Relaxed structures from a DFT study of these cases:
- solid Mg(thd)2(en); molecular crystal, 4 formula units per primitive cell, an ordered model of a disordered crystal
- gaseous Mg(thd)2(en); 4 formula units per primitive cell, an ordered model of a disordered crystal

They can include metastable forms, forms that only their symmetry keeps from distorting, and reference structures, such as a clean host or a free molecule. Many lattices were held, and may come from another functional.

The crystal (MgC24H46N2O4), relaxed in rev-vdW-DF2 with the lattice free:
{"group": "P-1", "cell": {"a": 10.191, "b": 14.36, "c": 19.583, "alpha": 91.52, "beta": 92.51, "gamma": 107.24}, "sites": [["C", "2i", 0.0046, 0.7682, 0.1849], ["C", "2i", 0.0195, 0.0333, 0.6373], ["C", "2i", 0.0383, 0.0789, 0.3702], ["C", "2i", 0.0406, 0.7525, 0.8584], ["C", "2i", 0.0748, 0.5161, 0.6892], ["C", "2i", 0.0764, 0.4843, 0.3175], ["C", "2i", 0.0777, 0.8806, 0.657], ["C", "2i", 0.0808, 0.3807, 0.3333], ["C", "2i", 0.0809, 0.2127, 0.9344], ["C", "2i", 0.0857, 0.1101, 0.4449], ["C", "2i", 0.0936, 0.8453, 0.9037], ["C", "2i", 0.1229, 0.2563, 0.8653], ["C", "2i", 0.127, 0.4637, 0.6414], ["C", "2i", 0.1379, 0.5139, 0.2481], ["C", "2i", 0.1616, 0.5561, 0.3735], ["C", "2i", 0.1627, 0.1142, 0.3259], ["C", "2i", 0.1628, 0.8522, 0.6112], ["C", "2i", 0.1852, 0.3686, 0.8683], ["C", "2i", 0.1896, 0.5171, 0.064], ["C", "2i", 0.1982, 0.4241, 0.9305], ["C", "2i", 0.2101, 0.066, 0.1272], ["C", "2i", 0.2176, 0.2862, 0.5993], ["C", "2i", 0.2275, 0.6728, 0.0035], ["C", "2i", 0.2305, 0.2124, 0.8361], ["C", "2i", 0.2515, 0.5267, 0.937], ["C", "2i", 0.2522, 0.7143, 0.5191], ["C", "2i", 0.2627, 0.4569, 0.6442], ["C", "2i", 0.2668, 0.4223, 0.5165], ["C", "2i", 0.2707, 0.5792, 0.0085], ["C", "2i", 0.2729, 0.8154, 0.6297], ["C", "2i", 0.301, 0.393, 0.5886], ["C", "2i", 0.3063, 0.9658, 0.0489], ["C", "2i", 0.3167, 0.8694, 0.326], ["C", "2i", 0.3428, 0.058, 0.0963], ["C", "2i", 0.3519, 0.7855, 0.5715], ["C", "2i", 0.3722, 0.3793, 0.1808], ["C", "2i", 0.4026, 0.1471, 0.0537], ["C", "2i", 0.4049, 0.7645, 0.2456], ["C", "2i", 0.4086, 0.315, 0.2348], ["C", "2i", 0.4119, 0.9701, 0.1958], ["C", "2i", 0.4258, 0.6079, 0.0294], ["C", "2i", 0.4308, 0.879, 0.5364], ["C", "2i", 0.4443, 0.8594, 0.2906], ["C", "2i", 0.445, 0.144, 0.6548], ["C", "2i", 0.4487, 0.0502, 0.1534], ["C", "2i", 0.4551, 0.404, 0.5962], ["C", "2i", 0.4555, 0.7359, 0.6002], ["C", "2i", 0.4984, 0.053, 0.7548], ["H", "2i", 0.0001, 0.7605, 0.0443], ["H", "2i", 0.0044, 0.0808, 0.4806], ["H", "2i", 0.0097, 0.8571, 0.9333], ["H", "2i", 0.0134, 0.3089, 0.1102], ["H", "2i", 0.0221, 0.3259, 0.2942], ["H", "2i", 0.023, 0.2637, 0.7653], ["H", "2i", 0.0345, 0.2381, 0.1813], ["H", "2i", 0.0375, 0.3582, 0.3829], ["H", "2i", 0.0396, 0.1325, 0.9281], ["H", "2i", 0.0482, 0.848, 0.1927], ["H", "2i", 0.0522, 0.0568, 0.6911], ["H", "2i", 0.058, 0.424, 0.5995], ["H", "2i", 0.0598, 0.9326, 0.3794], ["H", "2i", 0.0778, 0.4945, 0.0513], ["H", "2i", 0.083, 0.4616, 0.2069], ["H", "2i", 0.0849, 0.7391, 0.1648], ["H", "2i", 0.0878, 0.9498, 0.8333], ["H", "2i", 0.1066, 0.2741, 0.5888], ["H", "2i", 0.1094, 0.0607, 0.6061], ["H", "2i", 0.1175, 0.6555, 0.9874], ["H", "2i", 0.1204, 0.1903, 0.452], ["H", "2i", 0.1242, 0.5369, 0.4246], ["H", "2i", 0.1255, 0.6774, 0.7885], ["H", "2i", 0.1304, 0.5865, 0.2351], ["H", "2i", 0.1332, 0.0651, 0.0855], ["H", "2i", 0.1333, 0.0942, 0.2716], ["H", "2i", 0.1405, 0.8568, 0.5568], ["H", "2i", 0.1557, 0.411, 0.507], ["H", "2i", 0.1609, 0.6314, 0.3644], ["H", "2i", 0.1648, 0.3849, 0.9764], ["H", "2i", 0.1655, 0.005, 0.1602], ["H", "2i", 0.1691, 0.2297, 0.9721], ["H", "2i", 0.1728, 0.8361, 0.9408], ["H", "2i", 0.1731, 0.083, 0.4599], ["H", "2i", 0.179, 0.747, 0.4936], ["H", "2i", 0.1863, 0.133, 0.8263], ["H", "2i", 0.1885, 0.3787, 0.3357], ["H", "2i", 0.193, 0.6478, 0.5437], ["H", "2i", 0.2064, 0.1942, 0.3313], ["H", "2i", 0.2078, 0.5604, 0.1127], ["H", "2i", 0.2188, 0.7133, 0.859], ["H", "2i", 0.2191, 0.9867, 0.8907], ["H", "2i", 0.2215, 0.4513, 0.0728], ["H", "2i", 0.2289, 0.1345, 0.158], ["H", "2i", 0.2314, 0.8683, 0.2893], ["H", "2i", 0.2331, 0.9725, 0.0075], ["H", "2i", 0.2332, 0.2662, 0.6523], ["H", "2i", 0.2436, 0.0813, 0.3419], ["H", "2i", 0.2438, 0.7117, 0.0539], ["H", "2i", 0.2476, 0.5173, 0.2503], ["H", "2i", 0.2509, 0.2366, 0.5648], ["H", "2i", 0.2576, 0.8992, 0.076], ["H", "2i", 0.2649, 0.2455, 0.7874], ["H", "2i", 0.2659, 0.3818, 0.1863], ["H", "2i", 0.2692, 0.5547, 0.3741], ["H", "2i", 0.2797, 0.8085, 0.3605], ["H", "2i", 0.2889, 0.7218, 0.9668], ["H", "2i", 0.2991, 0.3778, 0.4775], ["H", "2i", 0.3072, 0.921, 0.1893], ["H", "2i", 0.3112, 0.6923, 0.479], ["H", "2i", 0.3209, 0.4997, 0.5088], ["H", "2i", 0.3212, 0.2252, 0.872], ["H", "2i", 0.3229, 0.7627, 0.2065], ["H", "2i", 0.3268, 0.1505, 0.0125], ["H", "2i", 0.3296, 0.2431, 0.2327], ["H", "2i", 0.3422, 0.9382, 0.3572], ["H", "2i", 0.3531, 0.1525, 0.6784], ["H", "2i", 0.3606, 0.9156, 0.5125], ["H", "2i", 0.3673, 0.7011, 0.2777], ["H", "2i", 0.3767, 0.3477, 0.1292], ["H", "2i", 0.3983, 0.9564, 0.0255], ["H", "2i", 0.4035, 0.6675, 0.6247], ["H", "2i", 0.4077, 0.3488, 0.286], ["H", "2i", 0.412, 0.0762, 0.6226], ["H", "2i", 0.4177, 0.7233, 0.7331], ["H", "2i", 0.4286, 0.2156, 0.0849], ["H", "2i", 0.4472, 0.6522, 0.0779], ["H", "2i", 0.4535, 0.7389, 0.815], ["H", "2i", 0.4606, 0.5429, 0.0364], ["H", "2i", 0.4648, 0.514, 0.2301], ["H", "2i", 0.4674, 0.5175, 0.1459], ["H", "2i", 0.4702, 0.2156, 0.3623], ["H", "2i", 0.4828, 0.3804, 0.6464], ["H", "2i", 0.4829, 0.3589, 0.5561], ["H", "2i", 0.4832, 0.5195, 0.4088], ["H", "2i", 0.4859, 0.2061, 0.6221], ["H", "2i", 0.4864, 0.282, 0.4419], ["H", "2i", 0.4872, 0.6516, 0.9901], ["H", "2i", 0.4931, 0.8611, 0.4963], ["H", "2i", 0.4947, 0.7566, 0.2193], ["H", "2i", 0.4973, 0.1439, 0.0301], ["H", "2i", 0.4992, 0.0687, 0.4262], ["Mg", "2i", 0.2654, 0.8733, 0.777], ["Mg", "2i", 0.3167, 0.5437, 0.7869], ["N", "2i", 0.1573, 0.7355, 0.8238], ["N", "2i", 0.1599, 0.928, 0.8615], ["N", "2i", 0.4516, 0.6916, 0.7743], ["N", "2i", 0.4759, 0.4762, 0.1866], ["O", "2i", 0.0918, 0.878, 0.7221], ["O", "2i", 0.1455, 0.5655, 0.7412], ["O", "2i", 0.2222, 0.4048, 0.8111], ["O", "2i", 0.2918, 0.5822, 0.8871], ["O", "2i", 0.3135, 0.807, 0.6914], ["O", "2i", 0.3544, 0.4975, 0.6909], ["O", "2i", 0.3711, 0.0069, 0.746], ["O", "2i", 0.4353, 0.8825, 0.8418]]}

A free molecule (24 C, 46 H, 1 Mg, 2 N and 4 O atoms), relaxed in rev-vdW-DF2:
77
pbc="F F F"
H 0.335 2.827 -2.333
H 1.149 -0.781 3.397
H 3.029 0.304 0.167
H 2.645 2.013 0.496
H 4.238 1.581 -0.184
H 2.412 3.075 -3.121
H 3.837 3.204 -2.065
H 2.231 3.629 -1.431
H 3.295 -0.497 -2.255
H 4.458 0.825 -2.577
H 3.015 0.635 -3.609
H -3.909 2.396 -4.133
H -3.472 0.77 -3.527
H -2.39 1.623 -4.661
H -2.633 4.406 -3.381
H -1.084 3.683 -3.874
H -1.303 4.29 -2.207
H -2.83 3.055 -0.58
H -3.745 1.628 -1.127
H -4.161 3.252 -1.757
H 3.926 -3.24 2.663
H 3.232 -1.626 2.973
H 3.467 -2.184 1.298
H 2.518 -5.117 1.822
H 2.089 -4.136 0.392
H 0.805 -4.865 1.382
H 2.089 -4.311 4.121
H 0.373 -3.978 3.768
H 1.41 -2.695 4.437
H -2.224 2.303 4.006
H -2.279 0.519 4.033
H -2.651 1.397 2.522
H -0.426 3.516 2.729
H -0.783 2.592 1.234
H 0.871 2.616 1.896
H 0.139 2.284 4.857
H 1.414 1.354 4.038
H 0.12 0.507 4.934
H -3.735 -3.742 -1.249
H -2.195 -4.044 -0.406
H -1.971 -4.16 -2.909
H -2.489 -2.459 -3.02
H -3.023 -2.115 0.609
H -3.369 -1.365 -0.826
H -0.163 -2.333 -2.958
H -0.021 -3.369 -1.674
O 0.993 -0.22 -1.2
O -1.693 0.247 -1.822
O 0.174 -2.395 0.667
O -1.041 0.098 1.062
C 0.087 1.815 -2.031
C 0.577 -0.906 2.481
C 1.146 0.98 -1.608
C -1.261 1.415 -2.127
C 0.771 -2.105 1.759
C -0.325 0.115 2.122
C 3.164 1.332 -0.198
C 2.77 2.929 -2.089
C 3.391 0.55 -2.576
C -3.073 1.755 -3.807
C -1.8 3.77 -3.042
C -3.331 2.595 -1.448
C 3.182 -2.505 2.313
C 1.795 -4.388 1.422
C 1.387 -3.549 3.744
C -2.014 1.395 3.418
C -0.198 2.597 2.164
C 0.34 1.366 4.28
C 2.607 1.478 -1.628
C -2.343 2.402 -2.615
C 1.777 -3.14 2.312
C -0.526 1.356 3.017
C -2.727 -3.331 -1.057
C -1.971 -3.191 -2.378
N -2.738 -2.03 -0.368
N -0.623 -2.662 -2.108
Mg -0.737 -1.043 -0.567

A free molecule (24 C, 46 H, 1 Mg, 2 N and 4 O atoms), relaxed in rev-vdW-DF2:
77
pbc="F F F"
H -3.294 1.579 0.476
H 2.986 0.697 -2.042
H -4.135 -1.041 -1.992
H -2.542 -1.48 -2.673
H -3.676 -0.468 -3.619
H -1.064 1.993 -2.497
H -1.864 1.257 -3.912
H -0.715 0.298 -2.924
H -4.604 1.389 -1.33
H -4.096 1.917 -2.95
H -3.328 2.627 -1.512
H -1.851 2.369 4.721
H -1.084 2.667 3.135
H -0.706 1.176 4.034
H -3.601 0.551 4.979
H -2.479 -0.656 4.284
H -4.102 -0.43 3.576
H -4.643 1.72 2.288
H -3.409 3.005 2.147
H -4.141 2.64 3.725
H 4.502 -0.68 -3.003
H 3.048 -0.337 -3.982
H 4.025 -1.784 -4.314
H 1.965 -3.211 -4.142
H 0.965 -1.785 -3.742
H 0.979 -3.192 -2.648
H 4.034 -3.751 -2.779
H 3.072 -3.725 -1.27
H 4.526 -2.7 -1.423
H 3.219 3.846 1.296
H 3.973 2.233 1.172
H 2.414 2.422 2.024
H 1.102 4.376 0.038
H 0.278 2.929 0.704
H 0.364 3.176 -1.058
H 4.072 2.536 -1.371
H 3.279 4.118 -1.202
H 2.58 2.894 -2.286
H 1.466 -3.76 3.62
H 1.902 -3.737 1.892
H -0.295 -4.887 2.328
H -0.94 -3.365 2.993
H 2.23 -1.536 2.578
H 0.775 -1.435 3.361
H -1.574 -3.306 0.753
H -0.075 -3.73 0.192
O -1.179 -0.704 -0.673
O -1.226 -0.442 2.11
O 1.54 -1.874 -0.517
O 1.194 0.595 0.748
C -2.536 0.808 0.563
C 2.397 0.217 -1.268
C -2.08 0.2 -0.629
C -2.105 0.456 1.858
C 2.202 -1.176 -1.363
C 1.914 1.026 -0.214
C -3.294 -0.68 -2.607
C -1.505 1.062 -2.889
C -3.734 1.694 -1.933
C -1.507 1.889 3.791
C -3.249 0.09 4.043
C -3.78 2.189 2.787
C 3.638 -1.137 -3.51
C 1.601 -2.579 -3.316
C 3.658 -3.108 -1.967
C 3.011 2.771 1.169
C 0.914 3.3 -0.112
C 3.094 3.039 -1.322
C -2.672 0.592 -1.999
C -2.682 1.167 3.101
C 2.791 -1.975 -2.545
C 2.25 2.531 -0.149
C 1.19 -3.341 2.635
C -0.225 -3.785 2.267
N 1.265 -1.871 2.574
N -0.572 -3.242 0.943
Mg 0.153 -1.131 0.778
